Relaxed structures: P2/c ScNbO4(110) on Cmc21 Si2N2O(110)

2 cells of ScNbO4(110) on 3 of Si2N2O(110), with [001] along [1-10]; the film is strained by +2.6% and −2.4% in the plane and +0.2% along its normal. The learned potential PET-MAD placed the film on the substrate, for up to three pairs of terminations. DFT then relaxed up to 6 Å on each side of the interface, with the rest of the substrate held and the rest of the film rigid, and the same atoms of each slab alone.

The interface (48 N, 20 Nb, 104 O, 20 Sc and 48 Si atoms), relaxed in r2SCAN+rVV10:
240
Lattice="0 5.2174 0 -14.5465 0 0 0 0 50.4" pbc="T T F"
N -13.819 2.259 6.849
N -8.97 2.259 6.849
N -4.121 2.259 6.849
Si -12.316 2.621 7.266
Si -7.467 2.621 7.266
Si -2.618 2.621 7.266
O -11.732 4.103 7.376
O -6.883 4.103 7.376
O -2.034 4.103 7.376
N -11.366 1.462 8.008
N -6.517 1.462 8.008
N -1.668 1.462 8.008
Si -14.519 1.683 8.249
Si -9.67 1.683 8.249
Si -4.821 1.683 8.249
Si -12.12 0.007 8.528
Si -7.272 0.007 8.528
Si -2.423 0.007 8.528
N -13.802 0.19 8.817
N -8.953 0.19 8.817
N -4.104 0.19 8.817
O -14.326 2.77 9.484
O -9.477 2.77 9.484
O -4.628 2.77 9.484
Si -9.701 4.314 9.934
Si -4.852 4.314 9.934
Si -0.003 4.314 9.934
N -11.379 4.71 9.993
N -6.53 4.71 9.993
N -1.681 4.71 9.993
N -13.799 4.506 11.473
N -8.95 4.506 11.473
N -4.102 4.506 11.473
Si -12.126 4.879 11.536
Si -7.277 4.879 11.536
Si -2.429 4.879 11.536
O -11.867 1.174 12.067
O -7.019 1.174 12.067
O -2.17 1.174 12.067
N -11.373 3.775 12.627
N -6.524 3.775 12.627
N -1.675 3.775 12.627
Si -9.699 4.005 12.943
Si -4.85 4.005 12.943
Si -0.001 4.005 12.943
Si -12.123 2.328 13.181
Si -7.274 2.328 13.181
Si -2.425 2.328 13.181
N -13.797 2.558 13.497
N -8.948 2.558 13.497
N -4.1 2.558 13.497
O -14.292 5.16 14.058
O -9.443 5.16 14.058
O -4.594 5.16 14.058
Si -9.699 1.455 14.593
Si -4.85 1.455 14.593
Si -0.001 1.455 14.593
N -11.373 1.84 14.658
N -6.524 1.84 14.658
N -1.675 1.84 14.658
N -13.797 1.605 16.135
N -8.948 1.605 16.135
N -4.1 1.605 16.135
Si -12.123 1.991 16.2
Si -7.274 1.991 16.2
Si -2.425 1.991 16.2
O -11.867 3.503 16.735
O -7.019 3.503 16.735
O -2.17 3.503 16.735
N -11.373 0.887 17.296
N -6.524 0.887 17.296
N -1.675 0.887 17.296
Si -9.699 1.118 17.612
Si -4.85 1.118 17.612
Si -0.001 1.118 17.612
Si -12.123 4.658 17.85
Si -7.274 4.658 17.85
Si -2.425 4.658 17.85
N -13.797 4.888 18.166
N -8.948 4.888 18.166
N -4.1 4.888 18.166
O -14.292 2.272 18.726
O -9.443 2.272 18.726
O -4.594 2.272 18.726
Si -14.537 3.773 19.263
Si -9.703 3.788 19.261
Si -4.861 3.788 19.251
N -1.664 4.135 19.299
N -6.536 4.162 19.323
N -11.381 4.194 19.363
N -13.789 3.845 20.827
N -8.957 3.946 20.8
N -4.107 4.017 20.78
Si -2.424 4.359 20.81
Si -12.115 4.247 20.939
Si -7.283 4.367 20.866
O -2.173 0.705 21.166
O -6.94 0.661 21.359
O -11.912 0.478 21.662
N -1.689 3.254 21.936
N -11.368 3.091 21.992
N -6.541 3.302 21.992
Si -9.678 3.332 22.245
Si -2.531 1.796 22.315
Si -0.004 3.35 22.294
Si -4.868 3.555 22.255
Si -7.196 1.787 22.523
N -4.183 2.036 22.614
Si -12.078 1.693 22.747
N -8.889 1.893 22.729
N -13.807 1.935 23.048
O -14.275 4.507 23.403
O -9.393 4.453 23.389
O -4.519 4.669 23.414
N -1.891 1.166 23.741
Si -0.269 0.741 23.813
Si -9.556 0.769 23.83
Si -4.857 1.004 23.809
N -6.487 1.346 24.014
N -11.132 1.353 24.165
O -4.137 1.509 25.217
O -8.9 0.877 25.341
O -0.371 0.681 25.476
Nb -2.341 1.494 25.749
Sc -6.972 1.195 26.048
Nb -10.631 1.901 26.144
O -12.174 3.011 26.27
O -1.685 3.106 26.273
O -9.428 3.263 26.435
O -5.601 4.938 26.405
Sc -13.769 1.848 26.541
O -12.35 0.414 26.603
O -2.59 0.605 27.399
O -6.462 2.588 27.552
O -10.127 0.877 27.705
O -14.14 3.311 27.857
Nb -5.417 4.191 28.048
Sc -1.624 4.185 28.124
Nb -12.61 4.512 28.07
O -7.397 0.151 28.219
O -14.5 0.562 28.179
Sc -9.149 4.304 28.153
O -3.722 3.358 28.255
O -11.089 3.545 28.599
O -5.085 0.644 29.166
O -12.37 0.848 29.314
O -8.6 2.553 29.292
O -1.438 2.505 29.41
Nb -6.952 1.667 29.493
Sc -3.329 1.668 29.483
Sc -10.535 1.713 29.58
Nb -14.231 1.85 29.663
O -5.991 3.308 29.978
O -13.251 3.432 30.089
O -2.286 5.1 30.104
O -9.543 5.161 30.162
O -14.307 0.91 31.237
O -7.034 0.91 31.237
O -10.648 2.729 31.327
O -3.375 2.729 31.327
Nb -9.68 4.359 31.837
Nb -2.407 4.359 31.837
Sc -13.32 4.335 31.851
Sc -6.047 4.335 31.851
O -11.555 0.12 32.115
O -4.282 0.12 32.115
O -8.001 3.535 32.087
O -0.728 3.535 32.087
O -9.311 0.779 32.931
O -2.038 0.779 32.931
O -12.863 2.576 32.96
O -5.589 2.576 32.96
Nb -11.185 1.748 33.216
Nb -3.911 1.748 33.216
Sc -7.544 1.775 33.201
Sc -0.27 1.775 33.201
O -10.218 3.384 33.722
O -2.945 3.384 33.722
O -13.833 5.2 33.816
O -6.56 5.2 33.816
O -11.26 0.967 34.917
O -3.986 0.967 34.917
O -7.601 2.786 35.007
O -0.328 2.786 35.007
Nb -13.906 4.417 35.517
Sc -10.273 4.392 35.53
Nb -6.633 4.417 35.517
Sc -2.999 4.392 35.53
O -8.508 0.177 35.795
O -1.234 0.177 35.795
O -12.227 3.592 35.767
O -4.954 3.592 35.767
O -13.537 0.837 36.611
O -6.264 0.837 36.611
O -9.815 2.634 36.64
O -2.542 2.634 36.64
Sc -11.77 1.832 36.881
Nb -8.138 1.805 36.896
Sc -4.497 1.832 36.881
Nb -0.864 1.805 36.896
O -14.444 3.441 37.402
O -7.171 3.441 37.402
O -10.786 0.04 37.495
O -3.513 0.04 37.495
O -8.214 0.991 38.578
O -0.941 0.991 38.578
O -11.834 2.856 38.69
O -4.561 2.856 38.69
Sc -14.518 4.429 39.214
Sc -7.245 4.429 39.214
Nb -10.885 4.487 39.194
Nb -3.611 4.487 39.194
O -12.773 0.241 39.489
O -5.499 0.241 39.489
O -9.235 3.62 39.455
O -1.961 3.62 39.455
O -10.511 0.911 40.27
O -3.237 0.911 40.27
O -14.053 2.689 40.292
O -6.779 2.689 40.292
Sc -8.707 1.822 40.505
Sc -1.434 1.822 40.505
Nb -12.364 1.891 40.568
Nb -5.091 1.891 40.568
O -7.884 0.007 41.147
O -0.611 0.007 41.147
O -11.494 3.586 41.146
O -4.221 3.586 41.146
O -12.388 1.2 42.266
O -5.114 1.2 42.266
O -8.597 2.571 42.361
O -1.323 2.571 42.361
Nb -8.175 4.29 42.758
Nb -0.901 4.29 42.758
Sc -11.801 4.632 42.844
Sc -4.527 4.632 42.844
O -13.725 4.273 43.526
O -6.452 4.273 43.526
O -9.841 4.821 43.477
O -2.568 4.821 43.477

The strained slab of P2/c ScNbO4(110) alone (20 Nb, 80 O and 20 Sc atoms), relaxed in r2SCAN+rVV10:
120
Lattice="0 5.2174 0 -14.5465 0 0 0 0 32" pbc="T T F"
O -11.37 1.821 6.829
O -4.096 1.821 6.829
O -7.984 1.268 6.885
O -0.71 1.268 6.885
Sc -13.297 1.478 7.501
Sc -6.024 1.478 7.501
Nb -9.649 1.8 7.595
Nb -2.375 1.8 7.595
O -9.226 3.512 8.017
O -1.953 3.512 8.017
O -12.728 4.913 8.111
O -5.455 4.913 8.111
O -9.944 0.882 9.212
O -2.67 0.882 9.212
O -13.597 2.507 9.224
O -6.324 2.507 9.224
Nb -12.742 4.218 9.811
Nb -5.469 4.218 9.811
Sc -9.13 4.284 9.862
Sc -1.857 4.284 9.862
O -11.051 3.42 10.083
O -3.778 3.42 10.083
O -7.324 5.189 10.106
O -0.051 5.189 10.106
O -12.325 0.649 10.883
O -5.052 0.649 10.883
O -8.594 2.491 10.915
O -1.321 2.491 10.915
Nb -14.22 1.616 11.163
Nb -6.947 1.616 11.163
Sc -10.585 1.68 11.152
Sc -3.312 1.68 11.152
O -13.272 3.256 11.678
O -5.999 3.256 11.678
O -9.616 5.12 11.789
O -2.342 5.12 11.789
O -14.319 0.853 12.871
O -7.045 0.853 12.871
O -10.66 2.672 12.961
O -3.387 2.672 12.961
Sc -13.332 4.278 13.484
Nb -9.692 4.303 13.471
Sc -6.058 4.278 13.484
Nb -2.419 4.303 13.471
O -11.567 0.063 13.749
O -4.293 0.063 13.749
O -8.013 3.478 13.721
O -0.74 3.478 13.721
O -9.323 0.723 14.565
O -2.05 0.723 14.565
O -12.874 2.519 14.594
O -5.601 2.519 14.594
Nb -11.197 1.691 14.85
Sc -7.555 1.718 14.835
Nb -3.923 1.691 14.85
Sc -0.282 1.718 14.835
O -10.23 3.327 15.356
O -2.956 3.327 15.356
O -13.845 5.143 15.449
O -6.572 5.143 15.449
O -11.272 0.91 16.551
O -3.998 0.91 16.551
O -7.613 2.729 16.64
O -0.34 2.729 16.64
Sc -10.285 4.335 17.164
Sc -3.011 4.335 17.164
Nb -13.918 4.36 17.151
Nb -6.645 4.36 17.151
O -8.52 0.12 17.429
O -1.246 0.12 17.429
O -12.239 3.535 17.401
O -4.966 3.535 17.401
O -13.549 0.78 18.244
O -6.276 0.78 18.244
O -9.827 2.577 18.274
O -2.554 2.577 18.274
Nb -8.149 1.748 18.529
Nb -0.876 1.748 18.529
Sc -11.782 1.775 18.515
Sc -4.508 1.775 18.515
O -14.456 3.384 19.035
O -7.183 3.384 19.035
O -10.798 5.2 19.129
O -3.525 5.2 19.129
O -8.226 0.934 20.212
O -0.953 0.934 20.212
O -11.846 2.799 20.324
O -4.573 2.799 20.324
Sc -14.53 4.372 20.847
Nb -10.897 4.43 20.828
Sc -7.257 4.372 20.847
Nb -3.623 4.43 20.828
O -12.784 0.184 21.123
O -5.511 0.184 21.123
O -9.246 3.563 21.089
O -1.973 3.563 21.089
O -10.523 0.854 21.904
O -3.249 0.854 21.904
O -14.065 2.632 21.926
O -6.791 2.632 21.926
Sc -8.719 1.765 22.139
Sc -1.446 1.765 22.139
Nb -12.376 1.834 22.202
Nb -5.103 1.834 22.202
O -11.506 3.53 22.78
O -4.232 3.53 22.78
O -7.896 5.168 22.781
O -0.623 5.168 22.781
O -12.4 1.143 23.9
O -5.126 1.143 23.9
O -8.608 2.514 23.995
O -1.335 2.514 23.995
Nb -8.187 4.233 24.392
Nb -0.913 4.233 24.392
Sc -11.812 4.575 24.478
Sc -4.539 4.575 24.478
O -9.853 4.764 25.11
O -2.58 4.764 25.11
O -13.737 4.216 25.16
O -6.464 4.216 25.16
